Relaxed point defects in TlGa3Mo3O11 (P63mc)

Each is one defect in a periodic cell, named by the atoms that it adds and removes. Nearby atoms may have rearranged, and its site needn't be the most stable one. Unless it was free, the lattice is the bulk crystal's, which may come from another functional.

Ga in place of one Tl atom (Ga19Mo18O66Tl5, charge +1, atomic moments summing to 0.8 μB), loosely relaxed in r2SCAN:
108
Lattice="8.5414 4.9314 0 0 9.8628 0 0 0 14.3571" pbc="T T T"
O 2.841 1.645 0.995
O 5.699 6.576 0.964
O 8.539 11.498 0.996
O 1.388 4.089 1.166
O 4.255 4.114 1.158
O 7.11 4.125 1.176
O 2.844 6.561 1.158
O 1.432 9.024 1.176
O 4.282 9.027 1.173
O 5.683 11.524 1.175
O 8.515 6.661 1.265
O 7.178 8.975 1.266
Ga 0.023 9.82 2.244
Ga 5.668 9.906 2.244
Ga 2.789 4.898 2.255
Ga 7.885 7.835 2.947
O 7.332 5.956 3.511
O 5.98 8.311 3.512
Tl 5.654 3.27 3.613
O 2.827 3.44 3.57
O 4.068 5.621 3.582
O 1.553 5.674 3.57
Tl 2.798 8.193 3.617
O 4.398 10.51 3.595
O 1.266 10.57 3.57
O 6.938 10.608 3.57
O 8.46 13.349 3.595
Ga 2.825 1.636 3.673
Ga 8.521 11.493 3.673
Ga 5.579 6.52 3.755
Ga 2.78 4.891 4.959
Ga 0.038 9.881 4.981
Ga 5.727 9.888 4.981
O 2.845 1.643 5.675
O 5.681 6.571 5.681
O 8.538 11.506 5.675
O 7.11 4.133 6.041
O 4.285 9.025 6.043
O 1.403 4.1 6.084
O 4.259 4.11 6.069
O 2.842 6.567 6.063
O 8.536 6.575 6.07
O 1.447 9.031 6.055
O 7.113 9.039 6.076
O 5.696 11.536 6.051
Mo 1.564 2.378 7.113
Mo 4.117 2.385 7.121
Mo 5.688 5.101 7.124
Mo 1.278 7.303 7.12
Mo 4.411 7.308 7.122
Mo 6.969 7.311 7.12
Mo 2.859 10.033 7.117
Mo 8.536 10.032 7.117
Mo 7.268 12.255 7.113
O 5.693 3.293 8.17
O 2.85 8.217 8.171
O 8.533 8.215 8.185
O 2.844 3.275 8.341
O 1.413 5.756 8.342
O 4.269 5.752 8.347
O 7.111 5.753 8.339
O 0.003 8.225 8.327
O 5.691 8.21 8.341
O 1.435 10.677 8.331
O 4.28 10.683 8.327
O 7.117 10.7 8.332
Ga 2.844 4.929 9.432
Ga 0.002 9.862 9.433
Ga 5.697 9.864 9.434
O 1.574 4.198 10.744
Tl 5.696 6.572 10.748
O 0.004 1.466 10.75
Tl 2.845 1.644 10.755
Ga 0.001 3.285 10.791
Ga 5.697 3.288 10.836
O 4.121 4.193 10.755
O 2.843 6.401 10.755
Tl 0.003 6.573 10.753
Ga 2.851 8.217 10.836
O 1.274 9.121 10.756
O 4.42 9.131 10.755
O 6.969 9.134 10.75
O 5.687 11.335 10.757
O 7.269 14.059 10.755
Ga 2.845 4.93 12.119
Ga 0.005 9.851 12.123
Ga 5.687 9.873 12.123
O 0.007 3.289 12.839
O 2.846 8.216 12.87
O 5.693 13.147 12.868
O 2.837 3.284 13.243
O 1.417 5.743 13.25
O 4.28 5.756 13.236
O 7.139 5.747 13.259
O 5.701 8.235 13.252
O 1.405 10.67 13.282
O 4.26 10.685 13.261
O 7.096 10.673 13.285
O 8.538 13.139 13.256
Mo 7.25 7.475 14.243
Mo 1.28 2.549 14.283
Mo 4.408 2.556 14.302
Mo 5.683 4.757 14.302
Mo 1.569 7.471 14.303
Mo 4.119 7.472 14.299
Mo 2.85 9.69 14.31
Mo 8.541 9.692 14.286
Mo 6.973 12.418 14.306

Ga in place of one Mo atom (Ga19Mo17O66Tl6, charge -1), loosely relaxed in r2SCAN:
108
Lattice="8.5414 4.9314 0 0 9.8628 0 0 0 14.3571" pbc="T T T"
Mo 7.198 7.576 0.025
Mo 8.427 9.705 0.024
O 0.024 1.702 1.035
O 1.386 4.059 1.036
O 2.941 11.45 1.032
O 5.678 6.589 1.064
O 8.525 11.514 1.062
O 4.293 4.108 1.156
O 7.123 4.126 1.171
O 2.836 6.564 1.172
O 1.436 9.023 1.157
O 4.261 9.014 1.182
O 5.712 11.53 1.181
O 7.052 9.079 1.28
Ga 0.014 0.076 2.184
Ga 2.789 4.882 2.184
Ga 5.633 9.899 2.288
O 1.258 0.752 3.54
O 2.826 3.466 3.54
O 1.542 5.658 3.531
O 4.094 5.662 3.545
O 7.26 5.7 3.532
O 8.533 13.35 3.545
Ga 2.831 1.653 3.589
Tl 5.689 3.316 3.583
Ga 5.665 6.584 3.595
Tl 2.82 8.21 3.584
Tl 8.516 8.233 3.586
O 5.659 8.405 3.602
O 4.4 10.611 3.595
O 6.939 10.623 3.602
Ga 8.519 11.527 3.596
Ga 2.838 4.946 4.914
Ga 8.524 4.933 4.915
Ga 5.684 9.87 4.968
O 2.84 1.648 5.669
O -0.001 6.588 5.669
O 5.683 6.571 5.669
O 1.421 4.117 6.042
O 8.534 6.574 6.043
O 4.261 4.114 6.058
O 7.106 4.11 6.052
O 2.841 6.585 6.053
O 1.415 9.048 6.058
O 4.26 9.043 6.07
O 7.11 9.046 6.063
O 5.687 11.515 6.071
Mo 1.562 2.387 7.1
Mo 4.115 2.386 7.116
Mo 0.001 5.105 7.103
Mo 5.686 5.103 7.114
Mo 1.272 7.32 7.114
Mo 4.412 7.312 7.113
Mo 6.968 7.311 7.103
Mo 2.839 10.039 7.116
Mo 7.264 12.25 7.113
O 8.536 8.223 8.114
O 5.69 3.291 8.166
O 2.843 8.223 8.166
O 1.415 0.836 8.334
O 2.832 3.29 8.333
O 1.419 5.752 8.333
O 4.267 5.755 8.336
O 7.118 5.759 8.333
O 5.702 8.215 8.337
O 4.266 10.688 8.335
O 7.126 10.682 8.337
O 8.539 13.155 8.336
Ga 5.716 9.852 9.443
Ga 0.004 0.017 9.457
Ga 2.835 4.921 9.457
O 4.432 9.12 10.747
O 5.708 11.329 10.748
O 0.009 1.48 10.811
O 1.571 4.186 10.811
O 4.125 4.19 10.752
O 7.275 4.211 10.76
O 2.838 6.39 10.76
Tl 0.016 6.576 10.783
Tl 5.705 6.564 10.783
Ga 2.853 8.211 10.843
O 1.281 9.127 10.752
O 6.997 9.111 10.828
Tl 2.849 11.506 10.805
Ga 5.706 13.151 10.845
Ga 0.021 3.277 11.109
Ga 5.686 9.868 12.141
Ga 0.017 0.026 12.181
Ga 2.833 4.905 12.181
O 2.853 8.181 12.852
O 5.731 13.166 12.855
O 0.158 3.197 13.076
O 2.945 3.251 13.246
O 5.682 8.218 13.246
O 1.506 10.618 13.246
O 7.114 10.696 13.246
O 1.395 5.766 13.256
O 4.272 5.754 13.253
O 7.093 5.773 13.255
O 0.001 8.22 13.252
O 4.305 10.666 13.263
Ga 1.551 2.393 14.341
Mo 5.724 4.785 14.295
Mo 1.569 7.447 14.294
Mo 4.114 7.458 14.314
Mo 2.864 9.658 14.289
Mo 4.454 12.415 14.291
Mo 6.99 12.433 14.315

Tl in place of one O atom (Ga18Mo18O65Tl7, charge +1), loosely relaxed in r2SCAN:
108
Lattice="8.5414 4.9314 0 0 9.8628 0 0 0 14.3571" pbc="T T T"
Mo 1.286 2.546 0.048
Mo 0.001 4.77 0.051
Mo 7.26 7.479 0.052
O 0.001 6.586 1.134
O 5.687 6.57 1.134
O 2.858 11.502 1.134
O 0.001 1.644 1.241
O 1.425 4.11 1.241
O 4.285 4.109 1.177
O 2.855 6.59 1.177
O 1.433 9.031 1.176
O 4.257 9.04 1.176
O 7.118 9.042 1.24
O 5.69 11.52 1.175
O 7.11 13.96 1.176
Ga 2.867 4.944 2.265
Ga 0.001 9.841 2.264
Ga 5.676 9.875 2.263
Ga 2.838 1.65 3.316
Ga 5.699 6.58 3.325
Ga 8.54 11.501 3.33
O 2.875 3.457 3.533
O 7.251 5.648 3.532
O 1.583 5.693 3.533
O 4.134 5.672 3.532
O 0.003 8.379 3.531
O 5.672 8.389 3.532
O 1.29 10.578 3.533
O 4.406 10.608 3.526
O 6.96 10.62 3.533
Tl 8.539 8.219 3.591
Tl 5.692 3.289 3.658
Tl 2.845 8.22 3.658
Ga 2.896 4.96 4.898
Ga 0 9.806 4.898
Ga 5.642 9.893 4.894
O 5.635 6.541 5.617
O 0.001 6.647 5.615
O 2.909 11.472 5.617
O -0.001 1.625 5.892
O 1.438 4.12 5.892
O 7.097 9.054 5.894
O 4.282 4.119 6.045
O 2.859 6.582 6.041
O 1.422 9.027 6.044
O 4.257 9.048 6.036
O 5.681 11.516 6.037
O 7.117 13.96 6.039
Mo 1.565 2.383 6.894
Mo 6.975 7.319 6.901
Mo 8.537 10.028 6.898
Mo 4.115 2.39 7.086
Mo 5.708 5.108 7.085
Mo 1.278 7.297 7.086
Mo 4.429 7.322 7.08
Mo 2.835 10.036 7.085
Mo 7.262 12.231 7.08
O 5.694 3.289 8.132
O 2.847 8.219 8.132
O 1.382 0.854 8.255
O 2.799 3.308 8.255
O 1.417 5.701 8.258
O 4.303 5.772 8.318
O 7.161 5.785 8.258
O 0.001 8.183 8.316
O 5.745 8.239 8.259
O 7.127 10.633 8.258
O 4.245 10.701 8.312
Tl 0.013 3.284 8.935
Ga 2.881 4.952 9.441
Ga 0 9.825 9.44
Ga 5.664 9.881 9.439
O 4.137 4.203 10.75
Tl 2.844 1.645 10.758
O 2.859 6.411 10.752
Tl 0.006 6.572 10.754
Tl 5.703 6.574 10.752
Ga 2.851 8.219 10.833
O 1.275 9.111 10.75
O 4.409 9.14 10.752
O 5.68 11.338 10.752
Ga 5.697 13.148 10.833
O 7.268 14.044 10.752
O 1.621 4.229 10.936
O 8.535 6.346 10.934
O 6.926 9.149 10.925
Ga 0.007 3.285 11.26
Ga 2.878 4.95 12.182
Ga 0 9.828 12.181
Ga 5.666 9.88 12.178
O 2.849 8.219 12.879
O 5.696 13.15 12.879
O 0.002 3.288 13.039
O 1.434 0.836 13.323
O 2.841 3.274 13.325
O 1.412 5.753 13.33
O 4.286 5.76 13.274
O 7.114 5.766 13.33
O 0.003 8.204 13.274
O 5.706 8.207 13.324
O 4.261 10.692 13.276
O 7.136 10.683 13.322
Mo 4.423 2.555 14.33
Mo 5.697 4.757 14.329
Mo 1.577 7.484 14.33
Mo 4.124 7.486 14.327
Mo 2.847 9.689 14.329
Mo 6.968 12.413 14.327

Tl in place of one O atom (Ga18Mo18O65Tl7, charge +3), loosely relaxed in r2SCAN:
108
Lattice="8.5414 4.9314 0 0 9.8628 0 0 0 14.3571" pbc="T T T"
O 2.833 1.651 0.944
O 5.734 6.612 0.916
O 8.531 11.454 0.915
O 1.434 4.128 1.066
O 4.254 4.126 1.129
O 7.11 4.12 1.123
O 2.834 6.576 1.122
O 8.53 6.557 1.066
O 1.4 9.047 1.128
O 4.223 9.059 1.153
O 5.654 11.535 1.152
Tl 7.502 8.823 2.111
Ga 2.802 4.944 2.227
Ga 8.508 4.964 2.227
Ga 5.238 10.124 2.312
O 5.62 8.445 3.539
O 6.884 10.638 3.54
O 1.2 0.798 3.596
Tl 5.67 3.385 3.59
O 2.756 3.493 3.596
O 1.504 5.668 3.57
O 4.073 5.683 3.566
O 7.233 5.727 3.57
Tl 2.748 8.19 3.59
O 8.504 13.357 3.567
Ga 2.77 1.689 3.732
Ga 5.637 6.596 3.719
Ga 8.494 11.545 3.72
O 4.314 10.66 3.76
Tl 0.256 3.137 4.249
Ga 2.853 4.98 4.969
Ga 5.682 9.87 5.021
Ga 8.503 14.764 4.969
O 2.801 1.671 5.726
O 5.678 6.601 5.695
O 8.512 11.508 5.695
O 1.405 4.103 6.074
O 4.26 4.113 6.079
O 7.085 4.109 6.07
O 2.831 6.603 6.07
O 8.538 6.594 6.074
O 1.415 9.048 6.079
O 4.253 9.042 6.087
O 7.132 9.033 6.06
O 5.685 11.521 6.088
Mo 4.116 2.381 7.14
Mo 5.672 5.111 7.126
Mo 1.256 7.327 7.127
Mo 4.4 7.319 7.133
Mo 2.843 10.039 7.139
Mo 7.251 12.256 7.133
Mo 1.58 2.376 7.205
Mo 6.939 7.318 7.165
Mo 8.52 10.059 7.164
O 8.523 8.231 8.242
O 5.685 3.296 8.26
O 1.411 5.766 8.328
O 4.264 5.765 8.331
O 7.102 5.758 8.328
O 2.835 8.224 8.259
O 5.679 8.222 8.345
O 4.262 10.69 8.345
O 7.108 10.697 8.346
O 8.528 13.152 8.331
O 2.85 3.293 8.353
O 1.421 10.681 8.353
Ga 2.841 4.945 9.425
Ga 8.527 4.931 9.425
Ga 5.694 9.863 9.46
Ga 2.861 8.216 10.487
Ga 5.704 13.141 10.484
O 0.008 1.456 10.704
Ga 0.014 3.281 10.684
O 1.592 4.197 10.704
O 4.155 4.206 10.686
O 2.866 6.413 10.696
O 1.282 9.093 10.686
O 4.416 9.126 10.731
O 6.971 9.126 10.746
O 5.692 11.34 10.731
O 7.268 14.038 10.696
Tl 0.012 6.576 10.772
Tl 5.703 6.566 10.771
Tl 2.853 11.503 10.82
Ga 2.92 4.923 12.048
Ga 0.044 9.804 12.048
Ga 5.674 9.875 12.106
O 0.057 3.255 12.736
O 2.839 8.222 12.848
O 5.687 3.294 12.85
O 1.471 5.732 13.119
O 7.16 5.724 13.118
O 2.864 3.287 13.179
O 4.297 5.783 13.201
O 1.433 10.671 13.178
O 4.267 10.687 13.239
O 8.529 13.113 13.201
O 5.721 8.273 13.286
O 7.087 10.636 13.281
Mo 0.1 4.814 14.099
Mo 7.27 7.368 14.1
Mo 1.283 2.547 14.214
Mo 2.817 9.7 14.249
Mo 4.397 2.572 14.25
Mo 5.68 4.755 14.268
Mo 1.57 7.498 14.267
Mo 4.109 7.484 14.273
Mo 6.962 12.425 14.274

Tl in place of one O atom (Ga18Mo18O65Tl7, charge +2, atomic moments summing to 0.9 μB), loosely relaxed in r2SCAN:
108
Lattice="8.5414 4.9314 0 0 9.8628 0 0 0 14.3571" pbc="T T T"
O 5.741 6.614 0.916
O 8.533 11.447 0.916
O 2.852 11.504 0.96
O 0.025 1.614 1.1
O 1.461 4.102 1.101
O 4.277 4.127 1.13
O 2.851 6.578 1.124
O 1.411 9.027 1.13
O 7.117 13.968 1.124
O 4.22 9.052 1.153
O 5.659 11.543 1.152
Tl 7.455 8.847 2.119
Ga 2.809 4.94 2.203
Ga 8.515 4.96 2.202
Ga 5.2 10.147 2.278
O 5.628 8.438 3.545
O 6.894 10.634 3.546
O 1.212 0.78 3.599
Tl 5.679 3.388 3.558
O 2.778 3.492 3.6
O 1.514 5.672 3.566
O 4.079 5.681 3.565
O 7.235 5.716 3.566
Tl 2.75 8.181 3.56
O 8.509 13.353 3.565
Ga 2.766 1.691 3.725
Ga 5.643 6.589 3.714
O 4.315 10.659 3.748
Ga 8.503 11.544 3.715
Tl 0.274 3.128 4.243
Ga 2.863 4.983 4.957
Ga 5.683 9.869 5.016
Ga 8.505 14.755 4.957
O 2.803 1.669 5.724
O 5.677 6.598 5.69
O 8.513 11.511 5.691
O 1.405 4.102 6.064
O 4.262 4.115 6.073
O 7.088 4.109 6.062
O 2.833 6.6 6.064
O 8.539 6.595 6.064
O 1.414 9.045 6.073
O 4.253 9.043 6.076
O 7.128 9.035 6.058
O 5.683 11.52 6.077
Mo 4.117 2.382 7.135
Mo 5.672 5.11 7.124
Mo 1.257 7.328 7.125
Mo 4.398 7.317 7.13
Mo 2.843 10.038 7.135
Mo 7.251 12.258 7.13
Mo 1.58 2.376 7.198
Mo 6.939 7.317 7.158
Mo 8.522 10.058 7.158
O 5.683 3.298 8.235
O 2.833 8.224 8.234
O 8.523 8.23 8.214
O 1.417 0.818 8.349
O 2.847 3.296 8.349
O 1.414 5.762 8.323
O 4.262 5.763 8.33
O 7.106 5.758 8.322
O 5.68 8.223 8.34
O 4.264 10.689 8.338
O 7.108 10.695 8.34
O 8.529 13.154 8.33
Ga 2.837 4.948 9.436
Ga 8.523 4.933 9.436
Ga 5.693 9.863 9.457
Ga 2.85 8.221 10.598
Ga 5.695 13.148 10.586
O 0 1.463 10.705
O 1.582 4.201 10.705
O 4.136 4.207 10.7
O 2.858 6.413 10.698
O 1.271 9.109 10.701
O 4.411 9.136 10.722
O 6.967 9.128 10.737
O 5.681 11.339 10.72
O 7.264 14.044 10.697
Tl 2.845 1.646 10.818
Ga 0.008 3.284 10.751
Tl 0.003 6.569 10.799
Tl 5.703 6.576 10.799
Ga 2.892 4.931 12.076
Ga 0.022 9.825 12.076
Ga 5.672 9.877 12.114
O 0.053 3.257 12.758
O 5.689 3.294 12.829
O 2.839 8.221 12.829
O 7.136 5.718 13.128
O 1.464 5.755 13.13
O 2.868 3.286 13.181
O 4.288 5.771 13.202
O 5.675 8.25 13.229
O 1.436 10.668 13.18
O 4.263 10.69 13.238
O 7.084 10.686 13.227
O 8.535 13.128 13.203
Mo 0.071 4.777 14.144
Mo 7.287 7.413 14.145
Mo 1.289 2.543 14.231
Mo 4.402 2.579 14.244
Mo 4.127 7.486 14.246
Mo 2.814 9.693 14.244
Mo 6.97 12.408 14.246
Mo 5.704 4.758 14.254
Mo 1.579 7.476 14.254

Tl in place of one O atom (Ga18Mo18O65Tl7, charge +4, atomic moments summing to 0.9 μB), loosely relaxed in r2SCAN:
108
Lattice="8.5414 4.9314 0 0 9.8628 0 0 0 14.3571" pbc="T T T"
O 2.808 1.667 0.922
O 5.738 6.626 0.915
O 8.521 11.445 0.913
O 8.529 6.547 1.049
O 1.44 4.133 1.05
O 4.242 4.118 1.134
O 7.109 4.123 1.119
O 2.832 6.578 1.118
O 1.402 9.062 1.132
O 4.225 9.067 1.152
O 5.649 11.532 1.152
Tl 7.507 8.818 2.074
Ga 2.801 4.949 2.249
Ga 8.505 4.963 2.249
Ga 5.246 10.12 2.33
O 5.622 8.446 3.534
O 6.885 10.635 3.534
O 1.197 0.803 3.599
Tl 5.666 3.383 3.626
O 2.75 3.494 3.598
O 1.502 5.67 3.569
O 4.072 5.683 3.571
O 7.23 5.728 3.569
Tl 2.75 8.195 3.624
O 8.503 13.357 3.571
Ga 5.636 6.6 3.728
Ga 8.491 11.545 3.729
Ga 2.764 1.692 3.764
O 4.31 10.663 3.765
Tl 0.236 3.149 4.239
Ga 2.848 4.977 4.977
Ga 5.684 9.869 5.023
Ga 8.502 14.77 4.978
O 2.801 1.67 5.735
O 5.679 6.601 5.697
O 8.512 11.507 5.697
O 1.399 4.101 6.077
O 4.261 4.112 6.083
O 7.084 4.11 6.074
O 2.83 6.603 6.074
O 8.537 6.599 6.077
O 1.416 9.048 6.083
O 4.252 9.041 6.091
O 7.132 9.033 6.064
O 5.684 11.522 6.092
Mo 4.116 2.381 7.145
Mo 5.672 5.113 7.128
Mo 1.256 7.326 7.128
Mo 4.401 7.318 7.135
Mo 2.843 10.039 7.144
Mo 7.252 12.255 7.135
Mo 1.578 2.377 7.208
Mo 6.938 7.318 7.167
Mo 8.52 10.058 7.166
O 5.687 3.295 8.273
O 1.409 5.766 8.333
O 4.264 5.765 8.334
O 7.1 5.76 8.333
O 2.837 8.221 8.273
O 5.677 8.221 8.349
O 8.522 8.23 8.263
O 7.108 10.698 8.35
O 8.528 13.15 8.334
O 2.848 3.291 8.357
O 1.421 10.682 8.357
O 4.26 10.691 8.351
Ga 2.837 4.941 9.419
Ga 8.528 4.935 9.418
Ga 5.691 9.865 9.457
Ga 2.87 8.208 10.437
Ga 5.715 13.137 10.432
Ga 0.011 3.282 10.618
O 0.012 1.456 10.712
O 1.593 4.192 10.714
O 4.165 4.196 10.676
O 2.873 6.407 10.701
Tl 0.012 6.576 10.734
Tl 5.701 6.564 10.735
O 1.296 9.089 10.675
O 4.416 9.121 10.737
O 6.969 9.126 10.74
O 5.697 11.342 10.736
O 7.276 14.033 10.7
Tl 2.86 11.498 10.806
Ga 2.957 4.907 12.026
Ga 0.077 9.779 12.024
Ga 5.677 9.873 12.095
O 8.529 8.226 12.737
O 5.676 3.294 12.866
O 2.835 8.232 12.865
O 1.494 5.732 13.112
O 7.171 5.704 13.108
O 1.428 0.824 13.182
O 2.848 3.283 13.184
O 4.301 5.782 13.208
O 4.272 10.685 13.241
O 8.532 13.111 13.206
O 5.738 8.267 13.3
O 7.099 10.627 13.297
Mo 0.155 4.872 14.06
Mo 7.248 7.289 14.059
Mo 1.276 2.551 14.213
Mo 4.392 2.565 14.254
Mo 5.655 4.742 14.286
Mo 1.568 7.526 14.285
Mo 4.105 7.489 14.283
Mo 2.822 9.71 14.253
Mo 6.956 12.428 14.283

Mo in place of one O atom (Ga18Mo19O65Tl6, charge +2), loosely relaxed in r2SCAN:
108
Lattice="8.5414 4.9314 0 0 9.8628 0 0 0 14.3571" pbc="T T T"
Mo 0.002 4.756 0.002
Mo 1.338 2.578 0.092
Mo 7.203 7.512 0.095
O 7.133 4.156 1.117
O 5.592 6.512 1.096
O 1.406 9.088 1.115
O 2.951 11.448 1.09
O 0 1.662 1.222
O 4.318 4.11 1.18
O 1.467 4.176 1.192
O 2.831 6.599 1.196
O 0 6.661 1.153
O 4.224 9.043 1.176
O 7.074 9.111 1.19
O 5.712 11.531 1.196
Ga -0.001 0.013 2.276
Ga 2.873 4.957 2.295
Ga 5.669 9.891 2.295
Ga 8.539 11.519 3.243
Ga 2.846 1.655 3.534
Ga 5.692 6.586 3.521
O 0.003 8.392 3.543
Tl 5.706 3.295 3.649
O 2.855 3.473 3.575
O 1.564 5.698 3.568
O 4.117 5.682 3.599
O 7.257 5.661 3.575
Tl 2.831 8.225 3.649
O 5.693 8.404 3.572
O 1.284 10.591 3.577
O 4.425 10.617 3.598
O 6.978 10.625 3.571
Tl 8.54 8.251 3.689
Ga 2.83 4.959 4.946
Ga 0 9.841 4.933
Ga 5.712 9.889 4.946
O 2.853 1.657 5.662
O 0 6.608 5.725
O 5.688 6.588 5.661
O 0 1.65 6.042
O 1.418 4.127 6.06
O 4.258 4.131 6.085
O 2.855 6.586 6.099
O 1.419 9.03 6.079
O 4.28 9.06 6.077
O 7.121 9.059 6.064
O 5.685 11.515 6.101
O 7.119 13.961 6.072
Mo 1.583 2.381 7.068
Mo 4.116 2.417 7.107
Mo 0 5.141 7.096
Mo 5.715 5.109 7.095
Mo 4.425 7.348 7.103
Mo 6.957 7.311 7.069
Mo 2.828 10.039 7.095
Mo 7.257 12.246 7.148
Mo 1.284 7.312 7.152
O 0 3.313 8.16
O 5.677 3.306 8.184
O 2.865 8.236 8.183
O 1.424 0.829 8.309
O 4.328 5.794 8.339
O 7.121 5.761 8.308
O 4.214 10.724 8.339
O 2.809 3.295 8.353
O 1.423 5.716 8.375
O 0.001 8.212 8.363
O 5.733 8.229 8.35
O 7.119 10.648 8.374
Ga 2.993 4.979 9.363
Ga 0.002 9.841 9.408
Ga 5.55 9.909 9.363
Ga 0.008 3.37 9.971
O 0.003 1.574 10.548
O 4.038 4.101 10.751
O 2.744 6.3 10.761
Tl 5.69 6.527 10.77
O 4.506 9.032 10.75
O 1.285 9.11 10.759
O 5.796 11.232 10.759
Tl 2.854 11.459 10.772
O 7.259 14.044 10.758
Tl 0.002 6.488 10.858
Ga 2.868 8.162 10.86
Ga 5.679 13.093 10.857
O 1.321 3.84 11.227
O 7.225 8.768 11.22
Ga 0 9.644 12.144
Ga 2.808 4.877 12.191
Ga 5.732 9.81 12.189
Mo 8.537 7.548 12.451
O 2.848 8.203 12.856
O 5.696 13.134 12.853
O 1.343 0.95 13.131
O 7.201 5.879 13.131
O 4.275 5.742 13.244
O 0.001 8.138 13.244
O 4.267 10.674 13.242
O 2.906 3.286 13.347
O 1.418 5.758 13.291
O 5.636 8.218 13.339
O 7.124 10.688 13.291
Mo 5.669 4.759 14.312
Mo 1.576 7.479 14.337
Mo 4.098 7.465 14.319
Mo 2.872 9.693 14.311
Mo 4.448 12.396 14.32
Mo 6.968 12.409 14.333

Mo in place of one O atom (Ga18Mo19O65Tl6, charge +4), loosely relaxed in r2SCAN:
108
Lattice="8.5414 4.9314 0 0 9.8628 0 0 0 14.3571" pbc="T T T"
Mo 1.343 2.654 0.098
Mo 7.183 7.588 0.091
O 5.613 6.544 1.046
O 2.926 11.484 1.047
O 7.147 4.188 1.081
O 0 6.652 1.061
O 1.396 9.125 1.083
O 4.32 4.135 1.176
O 1.43 4.21 1.236
O 2.823 6.614 1.184
O 8.536 6.635 1.171
O 4.225 9.068 1.17
O 7.114 9.148 1.222
O 5.718 11.542 1.184
Ga 2.871 4.983 2.32
Ga 8.539 4.963 2.27
Ga 5.674 9.914 2.318
O 1.276 0.744 3.566
Ga 2.842 1.666 3.626
Tl 5.695 3.312 3.61
O 2.862 3.483 3.582
O 1.581 5.705 3.618
O 4.123 5.69 3.608
O 7.261 5.676 3.569
Ga 5.695 6.598 3.635
Tl 2.841 8.243 3.613
O 0.002 8.41 3.558
O 5.687 8.415 3.58
O 4.418 10.624 3.603
O 6.961 10.63 3.619
Tl 8.539 8.249 3.653
Ga 8.539 11.526 3.654
Ga 0 9.847 4.931
Ga 2.85 4.949 4.962
Ga 5.69 9.881 4.96
O 0.001 6.596 5.703
O 5.691 6.576 5.674
O 2.851 11.507 5.67
O -0.001 1.641 6.042
O 1.416 4.113 6.063
O 4.262 4.118 6.103
O 2.864 6.577 6.116
O 1.418 9.013 6.087
O 4.275 9.047 6.095
O 7.121 9.045 6.067
O 5.675 11.506 6.118
O 7.118 13.943 6.08
Mo 1.579 2.369 7.072
Mo 4.112 2.406 7.119
Mo 5.719 5.09 7.105
Mo 1.291 7.296 7.148
Mo 4.427 7.337 7.118
Mo 6.963 7.302 7.077
Mo 2.821 10.023 7.102
Mo 8.54 10.05 7.091
Mo 7.25 12.228 7.144
O 0.001 3.303 8.177
O 5.682 3.283 8.208
O 2.859 8.215 8.208
O 7.129 5.747 8.308
O 1.415 10.678 8.309
O 4.198 10.717 8.35
O 2.798 3.282 8.364
O 1.418 5.696 8.373
O 4.343 5.785 8.351
O 0.001 8.165 8.364
O 5.745 8.215 8.363
O 7.122 10.628 8.372
Ga 3.001 4.972 9.332
Ga 5.542 9.904 9.329
Ga 0.002 9.789 9.362
Ga 0.012 3.302 9.958
O 0.004 1.496 10.542
Tl 5.667 6.484 10.722
O 4.53 9.017 10.747
O 1.286 9.062 10.732
Tl 2.875 11.413 10.72
O 7.26 13.996 10.731
O 4.014 4.085 10.75
O 2.73 6.27 10.757
Tl 0.003 6.479 10.777
Ga 2.886 8.14 10.832
O 5.812 11.2 10.754
Ga 5.662 13.071 10.833
O 1.277 3.734 11.31
O 7.271 8.653 11.306
Ga 0.002 9.606 12.081
Ga 2.844 4.89 12.188
Ga 5.697 9.829 12.185
Mo 0 2.545 12.369
O 5.687 3.295 12.854
O 2.857 8.226 12.855
O 1.329 1.043 13.071
O 7.224 5.975 13.059
O 4.288 5.774 13.227
O 0.002 8.152 13.217
O 4.255 10.707 13.226
O 1.401 5.765 13.263
O 7.145 10.698 13.255
O 2.88 3.328 13.37
O 5.658 8.262 13.352
Mo 5.656 4.786 14.309
Mo 0.008 4.853 14.342
Mo 1.574 7.507 14.325
Mo 4.094 7.481 14.317
Mo 2.886 9.721 14.305
Mo 4.452 12.412 14.319
Mo 6.972 12.43 14.321
